Relaxed crystal structures

Li4Ra3Bi4 (Immm), relaxed in r2SCAN+rVV10:
{"group": "Immm", "cell": {"a": 5.207, "b": 7.916, "c": 17.099}, "sites": [["Li", "8l", 0, 0.3078, 0.3246], ["Ra", "2a", 0, 0, 0], ["Ra", "4j", 0.5, 0, 0.3683], ["Bi", "4h", 0, 0.1905, 0.5], ["Bi", "4i", 0, 0, 0.2138]]}

RaBi2Te4 (R-3m), relaxed in r2SCAN+rVV10:
{"group": "R-3m", "cell": {"a": 4.571, "c": 44.064}, "sites": [["Ra", "3a", 0, 0, 0], ["Bi", "6c", 0, 0, 0.4309], ["Te", "6c", 0, 0, 0.1342], ["Te", "6c", 0, 0, 0.2808]]}

RaAgBiTe3 (Cmcm), relaxed in r2SCAN+rVV10:
{"group": "Cmcm", "cell": {"a": 4.654, "b": 14.894, "c": 11.663}, "sites": [["Ra", "4c", 0, 0.7549, 0.25], ["Bi", "4a", 0, 0, 0], ["Ag", "4c", 0, 0.4641, 0.25], ["Te", "8f", 0, 0.3591, 0.0457], ["Te", "4c", 0, 0.0739, 0.25]]}

RaAgBiTe3 (Cmcm), relaxed in r2SCANh:
{"group": "Cmcm", "cell": {"a": 4.667, "b": 15.087, "c": 11.725}, "sites": [["Ra", "4c", 0, 0.7533, 0.25], ["Bi", "4a", 0, 0, 0], ["Ag", "4c", 0, 0.464, 0.25], ["Te", "8f", 0, 0.3609, 0.0466], ["Te", "4c", 0, 0.0726, 0.25]]}

LiRaBiTe3 (Cmcm), relaxed in r2SCAN+rVV10:
{"group": "Cmcm", "cell": {"a": 4.646, "b": 15.074, "c": 11.607}, "sites": [["Ra", "4c", 0, 0.7502, 0.25], ["Bi", "4a", 0, 0, 0], ["Li", "4c", 0, 0.4696, 0.25], ["Te", "8f", 0, 0.3617, 0.0511], ["Te", "4c", 0, 0.0716, 0.25]]}

RaBi2Te4 (Pnma), relaxed in r2SCAN+rVV10:
{"group": "Pnma", "cell": {"a": 14, "b": 4.556, "c": 16.533}, "sites": [["Ra", "4c", 0.7647, 0.25, 0.6746], ["Bi", "4c", 0.426, 0.25, 0.0963], ["Bi", "4c", 0.4384, 0.25, 0.606], ["Te", "4c", 0.2041, 0.25, 0.1549], ["Te", "4c", 0.128, 0.25, 0.4689], ["Te", "4c", 0.5305, 0.25, 0.7836], ["Te", "4c", 0.4072, 0.25, 0.4229]]}

NaRaBiTe3 (Cmcm), relaxed in r2SCAN+rVV10:
{"group": "Cmcm", "cell": {"a": 4.791, "b": 15.241, "c": 11.591}, "sites": [["Ra", "4c", 0, 0.7556, 0.25], ["Bi", "4a", 0, 0, 0], ["Na", "4c", 0, 0.4756, 0.25], ["Te", "8f", 0, 0.3602, 0.0418], ["Te", "4c", 0, 0.0838, 0.25]]}
